Relaxed structures from a DFT study of an adlayer of atomic Al on Al/Ru-terminated RuAl(110)

They can include metastable forms and reference structures, such as a clean host or a free molecule. Learned potentials proposed many of the starting structures, and made any amorphous part.

A slab (46 Al and 32 Ru atoms), relaxed in rev-vdW-DF2 with the first 32 atoms held:
78
Lattice="10.3674 0 0 -3.4558 9.7744 0 0 0 22.5" pbc="T T F"
Ru 0.864 1.222 6
Al 3.456 1.222 6
Ru 6.048 1.222 6
Al 8.639 1.222 6
Al 0 3.665 6
Ru 2.592 3.665 6
Al 5.184 3.665 6
Ru 7.776 3.665 6
Ru -0.864 6.109 6
Al 1.728 6.109 6
Ru 4.32 6.109 6
Al 6.912 6.109 6
Al -1.728 8.553 6
Ru 0.864 8.553 6
Al 3.456 8.553 6
Ru 6.048 8.553 6
Al 0 0 8.116
Ru 2.592 0 8.116
Al 5.184 0 8.116
Ru 7.776 0 8.116
Ru -0.864 2.444 8.116
Al 1.728 2.444 8.116
Ru 4.32 2.444 8.116
Al 6.912 2.444 8.116
Al -1.728 4.887 8.116
Ru 0.864 4.887 8.116
Al 3.456 4.887 8.116
Ru 6.048 4.887 8.116
Ru -2.592 7.331 8.116
Al 0 7.331 8.116
Ru 2.592 7.331 8.116
Al 5.184 7.331 8.116
Ru 0.858 1.213 10.219
Ru 6.045 1.226 10.18
Ru 2.598 3.674 10.219
Ru 7.778 3.662 10.179
Ru -0.86 6.108 10.18
Ru 4.318 6.107 10.247
Al 6.901 6.116 10.228
Al 3.466 8.545 10.228
Ru 0.86 8.553 10.179
Ru 6.049 8.555 10.247
Al 3.452 1.225 10.258
Al 8.651 1.225 10.252
Al 0.004 3.663 10.258
Al 5.172 3.662 10.252
Al 1.729 6.097 10.252
Al -1.728 8.565 10.252
Al 5.179 0.003 12.156
Al 1.728 2.444 12.168
Al 6.911 2.444 12.168
Al -1.724 4.884 12.156
Al 0 7.331 12.168
Al 0.013 0.018 12.287
Al 3.442 4.867 12.287
Al 5.184 7.332 12.31
Ru 7.74 0.015 12.436
Ru 6.082 4.873 12.436
Ru -2.566 7.303 12.436
Ru 2.567 7.359 12.436
Ru 4.351 2.416 12.547
Ru 9.473 2.47 12.547
Ru 0.828 4.908 12.547
Ru -0.829 9.755 12.547
Al 6.914 6.108 14.436
Al 3.454 8.554 14.436
Al 8.759 1.051 14.459
Al 2.86 1.643 14.495
Al 0.595 3.246 14.494
Al 5.066 3.834 14.459
Al 1.926 6.054 14.46
Al -1.928 8.608 14.459
Al 5.911 1.282 14.551
Al 7.914 3.605 14.551
Al -0.762 5.999 14.551
Al 0.761 8.663 14.55
Al 4.382 6.197 15.474
Al 5.984 8.462 15.477

A slab (46 Al and 32 Ru atoms), relaxed in rev-vdW-DF2 with the first 32 atoms held:
78
Lattice="10.3674 0 0 -3.4558 9.7744 0 0 0 22.5" pbc="T T F"
Ru 0.864 1.222 6
Al 3.456 1.222 6
Ru 6.048 1.222 6
Al 8.639 1.222 6
Al 0 3.665 6
Ru 2.592 3.665 6
Al 5.184 3.665 6
Ru 7.776 3.665 6
Ru -0.864 6.109 6
Al 1.728 6.109 6
Ru 4.32 6.109 6
Al 6.912 6.109 6
Al -1.728 8.553 6
Ru 0.864 8.553 6
Al 3.456 8.553 6
Ru 6.048 8.553 6
Al 0 0 8.116
Ru 2.592 0 8.116
Al 5.184 0 8.116
Ru 7.776 0 8.116
Ru -0.864 2.444 8.116
Al 1.728 2.444 8.116
Ru 4.32 2.444 8.116
Al 6.912 2.444 8.116
Al -1.728 4.887 8.116
Ru 0.864 4.887 8.116
Al 3.456 4.887 8.116
Ru 6.048 4.887 8.116
Ru -2.592 7.331 8.116
Al 0 7.331 8.116
Ru 2.592 7.331 8.116
Al 5.184 7.331 8.116
Ru 0.87 1.229 10.231
Al 3.45 1.208 10.244
Ru 6.049 1.221 10.189
Al 8.654 1.243 10.221
Al -0.004 3.659 10.234
Ru 2.598 3.661 10.193
Al 5.194 3.675 10.244
Ru 7.78 3.674 10.23
Ru -0.87 6.113 10.193
Al 1.732 6.115 10.235
Ru 4.315 6.101 10.23
Al 6.901 6.099 10.243
Ru 0.857 8.545 10.231
Al 3.441 8.532 10.221
Al -1.721 8.566 10.243
Ru 6.047 8.553 10.189
Al 5.18 0.006 12.213
Al 6.905 2.446 12.213
Al 1.743 2.468 12.245
Al -1.71 4.909 12.246
Al 3.438 4.865 12.246
Al -0.015 7.307 12.245
Al 5.19 7.33 12.214
Al -3.453 9.768 12.213
Ru 7.775 0 12.315
Ru 4.337 2.432 12.393
Ru 0.864 4.887 12.369
Ru 7.759 7.342 12.391
Ru 2.592 0 12.61
Ru 9.494 2.432 12.577
Ru 6.047 4.888 12.603
Ru 2.601 7.342 12.578
Al 8.541 1.082 14.434
Al 3.553 8.694 14.435
Al 3.304 1.538 14.505
Al 4.844 3.707 14.503
Al 0.095 3.789 14.468
Al 1.631 5.986 14.468
Al 7.249 6.069 14.501
Al -1.577 8.237 14.504
Al 0.795 1.088 14.665
Al 7.68 3.556 14.672
Al 4.414 6.22 14.67
Al 0.932 8.687 14.666
Al 5.918 1.315 14.82
Al 6.176 8.461 14.828

A slab (48 Al and 32 Ru atoms), relaxed in rev-vdW-DF2 with the first 32 atoms held:
80
Lattice="10.3674 0 0 -3.4558 9.7744 0 0 0 22.5" pbc="T T F"
Ru 0.864 1.222 6
Al 3.456 1.222 6
Ru 6.048 1.222 6
Al 8.639 1.222 6
Al 0 3.665 6
Ru 2.592 3.665 6
Al 5.184 3.665 6
Ru 7.776 3.665 6
Ru -0.864 6.109 6
Al 1.728 6.109 6
Ru 4.32 6.109 6
Al 6.912 6.109 6
Al -1.728 8.553 6
Ru 0.864 8.553 6
Al 3.456 8.553 6
Ru 6.048 8.553 6
Al 0 0 8.116
Ru 2.592 0 8.116
Al 5.184 0 8.116
Ru 7.776 0 8.116
Ru -0.864 2.444 8.116
Al 1.728 2.444 8.116
Ru 4.32 2.444 8.116
Al 6.912 2.444 8.116
Al -1.728 4.887 8.116
Ru 0.864 4.887 8.116
Al 3.456 4.887 8.116
Ru 6.048 4.887 8.116
Ru -2.592 7.331 8.116
Al 0 7.331 8.116
Ru 2.592 7.331 8.116
Al 5.184 7.331 8.116
Ru 0.859 1.225 10.205
Al 3.456 1.221 10.244
Ru 6.043 1.225 10.204
Al 8.64 1.222 10.245
Al 0 3.665 10.245
Ru 2.587 3.669 10.203
Al 5.184 3.666 10.244
Ru 7.771 3.669 10.205
Ru -0.869 6.112 10.204
Al 1.728 6.109 10.245
Ru 4.315 6.112 10.204
Al 6.912 6.109 10.245
Al -1.728 8.553 10.245
Ru 0.859 8.556 10.205
Al 3.456 8.552 10.244
Ru 6.043 8.556 10.204
Al 1.75 2.43 12.206
Al 6.932 2.429 12.206
Al -1.707 4.873 12.207
Al 3.476 4.872 12.207
Al 0.02 7.316 12.207
Al 5.205 7.317 12.207
Al -3.436 9.759 12.206
Al 1.749 9.76 12.207
Ru 2.592 0 12.494
Ru 7.775 0 12.488
Ru -0.863 2.443 12.494
Ru 4.319 2.444 12.489
Ru 0.863 4.888 12.487
Ru 6.048 4.887 12.492
Ru -2.592 7.331 12.488
Ru 2.593 7.331 12.493
Al 3.83 0.961 14.497
Al 9.009 0.956 14.496
Al 0.374 3.406 14.495
Al 5.553 3.402 14.495
Al 2.097 5.843 14.494
Al 7.284 5.848 14.493
Al -1.358 8.287 14.495
Al 3.829 8.293 14.496
Al 1.254 0.946 14.758
Al 6.438 0.947 14.771
Al 2.982 3.389 14.772
Al 8.165 3.389 14.764
Al -0.475 5.833 14.774
Al 4.708 5.835 14.762
Al 1.254 8.277 14.764
Al 6.438 8.277 14.773

A slab (32 Al and 32 Ru atoms), relaxed in rev-vdW-DF2 with the first 32 atoms held:
64
Lattice="10.3674 0 0 -3.4558 9.7744 0 0 0 22.5" pbc="T T F"
Ru 0.864 1.222 6
Al 3.456 1.222 6
Ru 6.048 1.222 6
Al 8.639 1.222 6
Al 0 3.665 6
Ru 2.592 3.665 6
Al 5.184 3.665 6
Ru 7.776 3.665 6
Ru -0.864 6.109 6
Al 1.728 6.109 6
Ru 4.32 6.109 6
Al 6.912 6.109 6
Al -1.728 8.553 6
Ru 0.864 8.553 6
Al 3.456 8.553 6
Ru 6.048 8.553 6
Al 0 0 8.116
Ru 2.592 0 8.116
Al 5.184 0 8.116
Ru 7.776 0 8.116
Ru -0.864 2.444 8.116
Al 1.728 2.444 8.116
Ru 4.32 2.444 8.116
Al 6.912 2.444 8.116
Al -1.728 4.887 8.116
Ru 0.864 4.887 8.116
Al 3.456 4.887 8.116
Ru 6.048 4.887 8.116
Ru -2.592 7.331 8.116
Al 0 7.331 8.116
Ru 2.592 7.331 8.116
Al 5.184 7.331 8.116
Ru 0.863 1.222 10.21
Al 3.455 1.222 10.214
Ru 6.047 1.222 10.21
Al 8.639 1.222 10.214
Al 0 3.666 10.213
Ru 2.591 3.666 10.21
Al 5.183 3.666 10.213
Ru 7.775 3.666 10.21
Ru -0.864 6.109 10.21
Al 1.727 6.109 10.214
Ru 4.319 6.109 10.21
Al 6.911 6.109 10.214
Al -1.728 8.553 10.213
Ru 0.864 8.553 10.21
Al 3.455 8.553 10.213
Ru 6.047 8.553 10.21
Ru 2.59 -0.001 12.305
Al 5.182 0.002 12.335
Ru 7.774 -0.001 12.305
Al 10.365 0.001 12.335
Ru -0.864 2.445 12.305
Al 1.729 2.443 12.335
Ru 4.32 2.446 12.305
Al 6.912 2.443 12.335
Ru 0.862 4.887 12.306
Al 3.453 4.889 12.335
Ru 6.046 4.886 12.305
Al 8.637 4.889 12.335
Ru -2.592 7.332 12.305
Al 0 7.331 12.335
Ru 2.592 7.333 12.306
Al 5.184 7.33 12.335
